Relaxed structures: Cmcm DyCl3(021) on P63/mmc WSe2(0001)

3 cells of DyCl3(021) on 12 of WSe2(0001), with [31-2] along [1-100]; the film is strained by +0.9% and −4.1% in the plane and +2.8% along its normal. The learned potential PET-MAD placed the film on the substrate, for up to three pairs of terminations. DFT then relaxed up to 6 Å on each side of the interface, with the rest of the substrate held and the rest of the film rigid, and the same atoms of each slab alone.

The interface (72 Cl, 24 Dy, 96 Se and 48 W atoms), relaxed in r2SCAN+rVV10:
240
Lattice="0 11.4292 0 -9.8979 -5.7146 0 0 0 60.48" pbc="T T F"
Se -9.892 -1.912 6.782
Se -6.592 -1.912 6.782
Se -8.242 0.946 6.782
Se -4.942 0.946 6.782
Se -1.643 0.946 6.782
Se -9.892 3.803 6.782
Se -6.592 3.803 6.782
Se -3.293 3.803 6.782
Se -8.242 6.66 6.782
Se -4.942 6.66 6.782
Se -1.643 6.66 6.782
Se -3.293 9.518 6.782
W -9.894 -3.816 8.446
W -8.245 -0.959 8.446
W -4.945 -0.959 8.446
W -9.894 1.898 8.446
W -6.595 1.898 8.446
W -3.296 1.898 8.446
W -8.245 4.755 8.446
W -4.945 4.755 8.446
W -1.646 4.755 8.446
W -6.595 7.613 8.446
W -3.296 7.613 8.446
W -1.646 10.47 8.446
Se -9.894 -1.912 10.106
Se -6.595 -1.912 10.106
Se -8.245 0.945 10.106
Se -4.945 0.945 10.106
Se -1.646 0.945 10.106
Se -9.894 3.802 10.106
Se -6.595 3.802 10.106
Se -3.296 3.802 10.106
Se -8.245 6.66 10.106
Se -4.945 6.66 10.106
Se -1.646 6.66 10.106
Se -3.296 9.517 10.106
Se -6.599 -3.81 13.422
Se -8.248 -0.952 13.422
Se -4.949 -0.952 13.422
Se -1.65 -0.952 13.422
Se -6.599 1.905 13.422
Se -3.299 1.905 13.422
Se 0 1.905 13.422
Se -8.248 4.762 13.422
Se -4.949 4.762 13.422
Se -1.65 4.762 13.422
Se -3.299 7.619 13.422
Se 0 7.619 13.422
W -8.248 -4.762 15.089
W -6.599 -1.905 15.089
W -3.299 -1.905 15.089
W -8.248 0.952 15.089
W -4.949 0.952 15.089
W -1.65 0.952 15.089
W -6.599 3.81 15.089
W -3.299 3.81 15.089
W 0 3.81 15.089
W -4.949 6.667 15.089
W -1.65 6.667 15.089
W 0 9.524 15.089
Se -6.599 -3.81 16.755
Se -8.248 -0.952 16.755
Se -4.949 -0.952 16.755
Se -1.65 -0.952 16.755
Se -6.599 1.905 16.755
Se -3.299 1.905 16.755
Se 0 1.905 16.755
Se -8.248 4.762 16.755
Se -4.949 4.762 16.755
Se -1.65 4.762 16.755
Se -3.299 7.619 16.755
Se 0 7.619 16.755
Se -8.248 -4.762 19.964
Se -6.599 -1.905 19.964
Se -3.299 -1.905 19.964
Se -8.248 0.952 19.964
Se -4.949 0.952 19.964
Se -1.65 0.952 19.964
Se -6.599 3.81 19.964
Se -3.299 3.81 19.964
Se 0 3.81 19.964
Se -4.949 6.667 19.964
Se -1.65 6.667 19.964
Se 0 9.524 19.964
W -6.599 -3.81 21.63
W -8.248 -0.952 21.63
W -4.949 -0.952 21.63
W -1.65 -0.952 21.63
W -6.599 1.905 21.63
W -3.299 1.905 21.63
W 0 1.905 21.63
W -8.248 4.762 21.63
W -4.949 4.762 21.63
W -1.65 4.762 21.63
W -3.299 7.619 21.63
W 0 7.619 21.63
Se -8.248 -4.762 23.297
Se -6.599 -1.905 23.297
Se -3.299 -1.905 23.297
Se -8.248 0.952 23.297
Se -4.949 0.952 23.297
Se -1.65 0.952 23.297
Se -6.599 3.81 23.297
Se -3.299 3.81 23.297
Se 0 3.81 23.297
Se -4.949 6.667 23.297
Se -1.65 6.667 23.297
Se 0 9.524 23.297
Se -6.623 -3.801 26.583
Se -8.269 -0.945 26.588
Se -4.974 -0.939 26.579
Se -1.665 -0.939 26.579
Se -6.617 1.913 26.59
Se -3.319 1.911 26.588
Se -0.017 1.912 26.591
Se -8.266 4.77 26.589
Se -4.97 4.764 26.582
Se -1.666 4.76 26.581
Se -3.319 7.625 26.568
Se -0.011 7.628 26.578
W -3.32 -1.894 28.234
W -4.97 6.672 28.239
W -1.663 6.67 28.234
W -0.023 9.53 28.25
W -8.267 -4.755 28.257
W -6.617 -1.896 28.25
W -8.267 0.96 28.254
W -4.968 0.96 28.256
W -1.669 0.961 28.254
W -6.617 3.817 28.256
W -3.318 3.817 28.252
W -0.019 3.816 28.257
Se -6.61 -3.798 29.915
Se -8.265 -0.945 29.921
Se -4.963 -0.95 29.916
Se -1.679 -0.948 29.91
Se -6.618 1.913 29.924
Se -3.318 1.914 29.921
Se -0.019 1.91 29.926
Se -8.273 4.765 29.916
Se -4.964 4.774 29.917
Se -1.67 4.776 29.916
Se -3.312 7.627 29.876
Se -0.025 7.622 29.913
Cl -6.82 5.745 33.115
Cl -0.231 9.535 33.116
Cl -3.536 7.631 33.175
Cl -8.303 -3.157 34.515
Cl -4.995 -1.245 34.533
Cl -1.691 0.654 34.505
Dy -8.982 5.654 34.68
Dy -5.697 7.573 34.72
Dy -2.385 9.474 34.711
Cl -7.57 3.213 35.261
Cl -4.281 5.123 35.275
Cl -0.975 7.028 35.271
Cl -7.082 6.147 36.626
Cl -3.77 8.059 36.642
Cl -0.465 9.967 36.622
Cl -9.629 -0.849 37.073
Cl -6.329 1.055 37.073
Cl -3.029 2.961 37.072
Dy -8.982 1.844 37.233
Dy -5.684 3.748 37.234
Dy -2.386 5.656 37.238
Cl -6.699 -2.112 38.029
Cl -3.399 -0.206 38.03
Cl -0.101 1.7 38.032
Cl -7.86 3.706 38.751
Cl -4.563 5.611 38.754
Cl -1.257 7.519 38.753
Dy -8.881 -2.141 39.535
Dy -5.582 -0.237 39.535
Dy -2.282 1.668 39.535
Cl -8.23 0.542 39.679
Cl -4.931 2.447 39.679
Cl -1.631 4.352 39.679
Cl -7.509 6.91 40.206
Cl -4.21 8.814 40.206
Cl -0.911 10.719 40.206
Cl -7.004 -1.577 41.514
Cl -3.705 0.328 41.514
Cl -0.405 2.233 41.514
Cl -9.583 2.885 42.039
Cl -6.284 4.79 42.039
Cl -2.984 6.695 42.039
Dy -8.93 5.568 42.186
Dy -5.631 7.473 42.186
Dy -2.331 9.377 42.186
Cl -6.667 1.644 43.006
Cl -3.368 3.548 43.006
Cl -0.068 5.453 43.006
Cl -7.814 -3.985 43.688
Cl -4.515 -2.08 43.688
Cl -1.216 -0.175 43.688
Dy -8.849 1.614 44.51
Dy -5.55 3.519 44.51
Dy -2.251 5.424 44.51
Cl -8.199 4.298 44.654
Cl -4.899 6.203 44.654
Cl -1.6 8.107 44.654
Cl -7.478 -0.764 45.181
Cl -4.179 1.141 45.181
Cl -0.879 3.046 45.181
Cl -6.973 2.179 46.488
Cl -3.673 4.083 46.488
Cl -0.374 5.988 46.488
Cl -9.552 -4.789 47.014
Cl -6.252 -2.884 47.014
Cl -2.953 -0.979 47.014
Dy -8.899 -2.106 47.161
Dy -5.599 -0.201 47.161
Dy -2.3 1.704 47.161
Cl -6.616 5.366 47.975
Cl -3.317 7.271 47.975
Cl -0.017 9.176 47.975
Cl -7.779 -0.237 48.659
Cl -4.479 1.668 48.659
Cl -1.18 3.573 48.659
Dy -8.791 5.325 49.482
Dy -5.492 7.23 49.482
Dy -2.193 9.135 49.482
Cl -8.144 -3.414 49.64
Cl -4.845 -1.509 49.64
Cl -1.546 0.396 49.64
Cl -7.406 2.923 50.123
Cl -4.106 4.828 50.123
Cl -0.807 6.733 50.123
Cl -6.907 5.866 51.472
Cl -3.608 7.771 51.472
Cl -0.309 9.676 51.472
Dy -8.792 1.512 52.057
Dy -5.492 3.417 52.057
Dy -2.193 5.322 52.057
Cl -9.478 -1.11 52.195
Cl -6.179 0.795 52.195
Cl -2.879 2.7 52.195
Cl -7.626 3.304 53.673
Cl -4.327 5.209 53.673
Cl -1.028 7.114 53.673

The strained slab of Cmcm DyCl3(021) alone (72 Cl and 24 Dy atoms), relaxed in r2SCAN+rVV10:
96
Lattice="0 11.4292 0 -9.8979 -5.7146 0 0 0 34.56" pbc="T T F"
Cl -6.851 5.777 6.952
Cl -3.553 7.682 6.954
Cl -0.254 9.584 6.954
Cl -8.292 -3.149 8.441
Cl -4.993 -1.243 8.444
Cl -1.693 0.661 8.443
Dy -8.981 5.657 8.572
Dy -5.682 7.563 8.576
Dy -2.384 9.468 8.575
Cl -7.566 3.204 9.16
Cl -4.266 5.109 9.16
Cl -0.968 7.013 9.158
Cl -7.066 6.145 10.507
Cl -3.765 8.05 10.507
Cl -0.466 9.956 10.506
Cl -9.625 -0.851 10.992
Cl -6.328 1.056 10.993
Cl -3.027 2.96 10.991
Dy -8.979 1.84 11.146
Dy -5.679 3.745 11.146
Dy -2.379 5.65 11.147
Cl -6.692 -2.127 11.971
Cl -3.391 -0.223 11.973
Cl -0.093 1.682 11.972
Cl -7.854 3.704 12.654
Cl -4.555 5.61 12.655
Cl -1.256 7.515 12.655
Dy -8.87 -2.162 13.469
Dy -5.57 -0.257 13.469
Dy -2.271 1.647 13.469
Cl -8.219 0.521 13.614
Cl -4.92 2.426 13.614
Cl -1.62 4.331 13.614
Cl -7.498 6.889 14.141
Cl -4.199 8.793 14.141
Cl -0.9 10.698 14.141
Cl -6.993 -1.598 15.448
Cl -3.694 0.307 15.448
Cl -0.394 2.212 15.448
Cl -9.572 2.864 15.974
Cl -6.272 4.769 15.974
Cl -2.973 6.674 15.974
Dy -8.919 5.547 16.12
Dy -5.619 7.452 16.12
Dy -2.32 9.357 16.12
Cl -6.656 1.623 16.941
Cl -3.356 3.527 16.941
Cl -0.057 5.432 16.941
Cl -7.803 -4.005 17.622
Cl -4.504 -2.101 17.622
Cl -1.205 -0.196 17.622
Dy -8.838 1.593 18.444
Dy -5.539 3.498 18.444
Dy -2.24 5.403 18.444
Cl -8.188 4.277 18.589
Cl -4.888 6.182 18.589
Cl -1.589 8.087 18.589
Cl -7.467 -0.785 19.116
Cl -4.168 1.12 19.116
Cl -0.868 3.025 19.116
Cl -6.962 2.158 20.423
Cl -3.662 4.063 20.423
Cl -0.363 5.968 20.423
Cl -9.54 -4.81 20.949
Cl -6.241 -2.905 20.949
Cl -2.942 -1 20.949
Dy -8.887 -2.127 21.095
Dy -5.588 -0.222 21.095
Dy -2.289 1.683 21.095
Cl -6.605 5.345 21.909
Cl -3.305 7.25 21.909
Cl -0.006 9.155 21.909
Cl -7.767 -0.258 22.594
Cl -4.468 1.647 22.594
Cl -1.169 3.552 22.594
Dy -8.78 5.304 23.416
Dy -5.481 7.209 23.416
Dy -2.182 9.114 23.416
Cl -8.133 -3.435 23.575
Cl -4.834 -1.53 23.575
Cl -1.534 0.375 23.575
Cl -7.394 2.902 24.058
Cl -4.095 4.807 24.058
Cl -0.796 6.712 24.058
Cl -6.896 5.845 25.406
Cl -3.597 7.75 25.406
Cl -0.297 9.655 25.406
Dy -8.78 1.491 25.992
Dy -5.481 3.396 25.992
Dy -2.182 5.301 25.992
Cl -9.467 -1.131 26.13
Cl -6.167 0.774 26.13
Cl -2.868 2.679 26.13
Cl -7.615 3.284 27.608
Cl -4.316 5.188 27.608
Cl -1.016 7.093 27.608

The interface (72 Cl, 24 Dy, 96 Se and 48 W atoms), relaxed in r2SCAN+rVV10:
240
Lattice="0 11.4292 0 -9.8979 -5.7146 0 0 0 60.48" pbc="T T F"
Se -9.892 -1.912 6.849
Se -6.592 -1.912 6.849
Se -8.242 0.946 6.849
Se -4.942 0.946 6.849
Se -1.643 0.946 6.849
Se -9.892 3.803 6.849
Se -6.592 3.803 6.849
Se -3.293 3.803 6.849
Se -8.242 6.66 6.849
Se -4.942 6.66 6.849
Se -1.643 6.66 6.849
Se -3.293 9.518 6.849
W -9.894 -3.816 8.512
W -8.245 -0.959 8.512
W -4.945 -0.959 8.512
W -9.894 1.898 8.512
W -6.595 1.898 8.512
W -3.296 1.898 8.512
W -8.245 4.755 8.512
W -4.945 4.755 8.512
W -1.646 4.755 8.512
W -6.595 7.613 8.512
W -3.296 7.613 8.512
W -1.646 10.47 8.512
Se -9.894 -1.912 10.173
Se -6.595 -1.912 10.173
Se -8.245 0.945 10.173
Se -4.945 0.945 10.173
Se -1.646 0.945 10.173
Se -9.894 3.802 10.173
Se -6.595 3.802 10.173
Se -3.296 3.802 10.173
Se -8.245 6.66 10.173
Se -4.945 6.66 10.173
Se -1.646 6.66 10.173
Se -3.296 9.517 10.173
Se -6.599 -3.81 13.489
Se -8.248 -0.952 13.489
Se -4.949 -0.952 13.489
Se -1.65 -0.952 13.489
Se -6.599 1.905 13.489
Se -3.299 1.905 13.489
Se 0 1.905 13.489
Se -8.248 4.762 13.489
Se -4.949 4.762 13.489
Se -1.65 4.762 13.489
Se -3.299 7.619 13.489
Se 0 7.619 13.489
W -8.248 -4.762 15.155
W -6.599 -1.905 15.155
W -3.299 -1.905 15.155
W -8.248 0.952 15.155
W -4.949 0.952 15.155
W -1.65 0.952 15.155
W -6.599 3.81 15.155
W -3.299 3.81 15.155
W 0 3.81 15.155
W -4.949 6.667 15.155
W -1.65 6.667 15.155
W 0 9.524 15.155
Se -6.599 -3.81 16.821
Se -8.248 -0.952 16.821
Se -4.949 -0.952 16.821
Se -1.65 -0.952 16.821
Se -6.599 1.905 16.821
Se -3.299 1.905 16.821
Se 0 1.905 16.821
Se -8.248 4.762 16.821
Se -4.949 4.762 16.821
Se -1.65 4.762 16.821
Se -3.299 7.619 16.821
Se 0 7.619 16.821
Se -8.248 -4.762 20.03
Se -6.599 -1.905 20.03
Se -3.299 -1.905 20.03
Se -8.248 0.952 20.03
Se -4.949 0.952 20.03
Se -1.65 0.952 20.03
Se -6.599 3.81 20.03
Se -3.299 3.81 20.03
Se 0 3.81 20.03
Se -4.949 6.667 20.03
Se -1.65 6.667 20.03
Se 0 9.524 20.03
W -6.599 -3.81 21.697
W -8.248 -0.952 21.697
W -4.949 -0.952 21.697
W -1.65 -0.952 21.697
W -6.599 1.905 21.697
W -3.299 1.905 21.697
W 0 1.905 21.697
W -8.248 4.762 21.697
W -4.949 4.762 21.697
W -1.65 4.762 21.697
W -3.299 7.619 21.697
W 0 7.619 21.697
Se -8.248 -4.762 23.363
Se -6.599 -1.905 23.363
Se -3.299 -1.905 23.363
Se -8.248 0.952 23.363
Se -4.949 0.952 23.363
Se -1.65 0.952 23.363
Se -6.599 3.81 23.363
Se -3.299 3.81 23.363
Se 0 3.81 23.363
Se -4.949 6.667 23.363
Se -1.65 6.667 23.363
Se 0 9.524 23.363
Se -9.895 -3.818 26.644
Se -4.954 -0.968 26.646
Se -6.609 1.898 26.647
Se -3.305 1.898 26.632
Se -4.959 4.761 26.646
Se -1.647 4.759 26.644
Se -1.65 10.46 26.644
Se -8.25 -0.961 26.654
Se -8.252 4.753 26.654
Se -6.601 7.612 26.657
Se -3.303 7.607 26.653
Se -0.002 7.61 26.655
W -6.601 -1.913 28.322
W -8.252 0.944 28.321
W -4.955 0.943 28.302
W -1.652 0.94 28.298
W -6.601 3.801 28.317
W -3.303 3.808 28.299
W -0.006 3.798 28.315
W -8.251 6.657 28.319
W -4.953 6.659 28.322
W -1.652 6.658 28.32
W -3.3 9.514 28.313
W -0.003 9.515 28.321
Se -3.303 1.903 29.941
Se -8.257 -0.964 29.981
Se -4.942 -0.957 29.975
Se -1.655 -0.955 29.98
Se -6.596 1.895 29.982
Se -0.012 1.887 29.973
Se -4.947 4.749 29.981
Se -1.658 4.749 29.98
Se -8.25 4.752 29.986
Se -6.604 7.612 29.991
Se -3.301 7.613 29.986
Se -0.003 7.61 29.989
Cl -9.845 -2.238 33.184
Cl -6.533 -0.354 33.174
Cl -3.243 1.55 33.229
Cl -8.351 6.593 34.448
Cl -5.044 8.494 34.456
Cl -1.744 10.397 34.475
Dy -7.685 -2.174 34.795
Dy -4.386 -0.278 34.826
Dy -1.082 1.637 34.824
Cl -8.666 3.336 35.444
Cl -5.367 5.237 35.44
Cl -2.066 7.145 35.445
Cl -9.854 -2.212 36.384
Cl -6.569 -0.315 36.38
Cl -3.253 1.579 36.412
Dy -7.536 5.191 36.954
Dy -4.24 7.094 36.953
Dy -0.941 9.004 36.956
Cl -6.892 -3.549 37.122
Cl -3.6 -1.648 37.139
Cl -0.284 0.267 37.136
Cl -9.477 0.932 37.659
Cl -6.176 2.834 37.658
Cl -2.877 4.738 37.657
Cl -8.958 3.841 38.937
Cl -5.66 5.747 38.935
Cl -2.36 7.649 38.936
Cl -8.226 -1.24 39.468
Cl -4.926 0.665 39.468
Cl -1.627 2.57 39.468
Dy -7.573 1.443 39.614
Dy -4.273 3.348 39.614
Dy -0.974 5.252 39.614
Cl -8.609 -4.386 40.434
Cl -5.309 -2.481 40.434
Cl -2.01 -0.577 40.434
Cl -9.756 1.415 41.116
Cl -6.457 3.32 41.116
Cl -3.158 5.225 41.116
Dy -7.492 -2.511 41.938
Dy -4.193 -0.606 41.938
Dy -0.893 1.299 41.938
Cl -6.841 0.173 42.083
Cl -3.542 2.078 42.083
Cl -0.243 3.983 42.083
Cl -9.42 4.635 42.61
Cl -6.121 6.54 42.61
Cl -2.821 8.445 42.61
Cl -8.915 -3.851 43.917
Cl -5.615 -1.946 43.917
Cl -2.316 -0.041 43.917
Cl -8.194 2.516 44.442
Cl -4.895 4.42 44.442
Cl -1.596 6.325 44.442
Dy -7.541 5.198 44.589
Dy -4.242 7.103 44.589
Dy -0.943 9.008 44.589
Cl -8.577 -0.631 45.409
Cl -5.278 1.274 45.409
Cl -1.979 3.179 45.409
Cl -9.725 5.17 46.091
Cl -6.426 7.075 46.091
Cl -3.126 8.98 46.091
Dy -7.461 1.244 46.913
Dy -4.161 3.149 46.913
Dy -0.862 5.054 46.913
Cl -6.81 3.928 47.057
Cl -3.511 5.833 47.057
Cl -0.211 7.738 47.057
Cl -9.389 -3.039 47.585
Cl -6.089 -1.134 47.585
Cl -2.79 0.771 47.585
Cl -8.88 -0.112 48.877
Cl -5.58 1.793 48.877
Cl -2.281 3.698 48.877
Cl -8.144 6.234 49.427
Cl -4.845 8.139 49.427
Cl -1.546 10.044 49.427
Dy -7.505 -2.49 49.574
Dy -4.206 -0.585 49.574
Dy -0.906 1.32 49.574
Cl -8.47 2.989 50.38
Cl -5.171 4.894 50.38
Cl -1.871 6.799 50.38
Cl -9.691 -2.512 51.057
Cl -6.392 -0.607 51.057
Cl -3.092 1.298 51.057
Dy -7.4 4.945 51.863
Dy -4.101 6.85 51.863
Dy -0.801 8.755 51.863
Cl -6.745 -3.807 52.087
Cl -3.446 -1.902 52.087
Cl -0.147 0.003 52.087
Cl -8.627 3.259 53.602
Cl -5.327 5.164 53.602
Cl -2.028 7.069 53.602

The strained slab of Cmcm DyCl3(021) alone (72 Cl and 24 Dy atoms), relaxed in r2SCAN+rVV10:
96
Lattice="0 11.4292 0 -9.8979 -5.7146 0 0 0 34.56" pbc="T T F"
Cl -9.715 -2.456 6.941
Cl -6.415 -0.553 6.941
Cl -3.116 1.354 6.94
Cl -8.292 6.504 8.439
Cl -4.994 8.409 8.439
Cl -1.695 10.314 8.437
Dy -7.638 -2.246 8.672
Dy -4.338 -0.341 8.671
Dy -1.04 1.564 8.671
Cl -8.644 3.294 9.477
Cl -5.346 5.201 9.474
Cl -2.045 7.104 9.476
Cl -9.862 -2.201 10.163
Cl -6.561 -0.297 10.162
Cl -3.264 1.61 10.162
Dy -7.533 5.18 10.959
Dy -4.234 7.085 10.958
Dy -0.934 8.991 10.959
Cl -6.892 -3.545 11.096
Cl -3.593 -1.64 11.096
Cl -0.293 0.265 11.097
Cl -9.455 0.891 11.677
Cl -6.155 2.795 11.677
Cl -2.856 4.7 11.677
Cl -8.956 3.832 12.939
Cl -5.656 5.737 12.939
Cl -2.357 7.642 12.938
Cl -8.212 -1.266 13.486
Cl -4.913 0.639 13.486
Cl -1.614 2.543 13.486
Dy -7.559 1.416 13.632
Dy -4.26 3.321 13.632
Dy -0.961 5.226 13.632
Cl -8.595 -4.413 14.452
Cl -5.296 -2.508 14.452
Cl -1.997 -0.603 14.452
Cl -9.743 1.388 15.134
Cl -6.444 3.293 15.134
Cl -3.144 5.198 15.134
Dy -7.479 -2.537 15.956
Dy -4.179 -0.633 15.956
Dy -0.88 1.272 15.956
Cl -6.828 0.146 16.101
Cl -3.529 2.051 16.101
Cl -0.229 3.956 16.101
Cl -9.407 4.609 16.628
Cl -6.107 6.514 16.628
Cl -2.808 8.418 16.628
Cl -8.901 -3.878 17.935
Cl -5.602 -1.973 17.935
Cl -2.303 -0.068 17.935
Cl -8.181 2.489 18.461
Cl -4.882 4.394 18.461
Cl -1.582 6.299 18.461
Dy -7.528 5.172 18.607
Dy -4.229 7.077 18.607
Dy -0.929 8.981 18.607
Cl -8.564 -0.657 19.427
Cl -5.265 1.248 19.427
Cl -1.965 3.152 19.427
Cl -9.712 5.144 20.109
Cl -6.412 7.048 20.109
Cl -3.113 8.953 20.109
Dy -7.447 1.218 20.931
Dy -4.148 3.123 20.931
Dy -0.849 5.028 20.931
Cl -6.797 3.902 21.076
Cl -3.497 5.807 21.076
Cl -0.198 7.711 21.076
Cl -9.375 -3.065 21.603
Cl -6.076 -1.16 21.603
Cl -2.777 0.744 21.603
Cl -8.867 -0.139 22.895
Cl -5.567 1.766 22.895
Cl -2.268 3.671 22.895
Cl -8.131 6.208 23.445
Cl -4.832 8.113 23.445
Cl -1.532 10.018 23.445
Dy -7.492 -2.517 23.592
Dy -4.192 -0.612 23.592
Dy -0.893 1.293 23.592
Cl -8.457 2.962 24.398
Cl -5.157 4.867 24.398
Cl -1.858 6.772 24.398
Cl -9.678 -2.538 25.075
Cl -6.378 -0.633 25.075
Cl -3.079 1.271 25.075
Dy -7.386 4.918 25.881
Dy -4.087 6.823 25.881
Dy -0.788 8.728 25.881
Cl -6.732 -3.833 26.105
Cl -3.433 -1.928 26.105
Cl -0.133 -0.023 26.105
Cl -8.614 3.232 27.62
Cl -5.314 5.137 27.62
Cl -2.015 7.042 27.62
